Relaxed structures: BiTeBr on MoSe2

In the stack, the two sheets are strained by up to about 3% to share a cell.

The stack (Bi4Br4Mo7Se14Te4), relaxed in r2SCAN+rVV10:
33
Lattice="8.6565 0 0 4.3282 7.4967 0 0 0 24.3813" pbc="T T F"
Se 3.709 0.713 6.989
Se 9.276 1.787 6.986
Se 6.184 2.857 6.988
Se 3.091 3.927 6.99
Se 8.656 4.999 6.99
Se 5.567 6.066 6.987
Se 11.127 7.139 6.985
Mo 5.563 1.074 8.658
Mo 2.475 2.141 8.661
Mo 8.039 3.214 8.66
Mo 4.945 4.282 8.662
Mo 10.51 5.354 8.661
Mo 7.42 6.425 8.664
Mo 4.329 7.495 8.652
Se 3.711 0.713 10.338
Se 9.276 1.778 10.323
Se 6.188 2.857 10.334
Se 3.089 3.928 10.338
Se 8.657 4.998 10.338
Se 5.559 6.068 10.33
Se 11.131 7.145 10.32
Br 4.635 2.669 13.814
Br 8.962 2.68 13.825
Br 6.813 6.42 13.818
Br 11.132 6.406 13.83
Bi 0.31 0.169 15.634
Bi 4.634 0.169 15.629
Bi 2.474 3.921 15.628
Bi 6.805 3.918 15.628
Te 2.474 1.417 17.358
Te 6.804 1.42 17.358
Te 4.638 5.169 17.358
Te 8.966 5.168 17.359
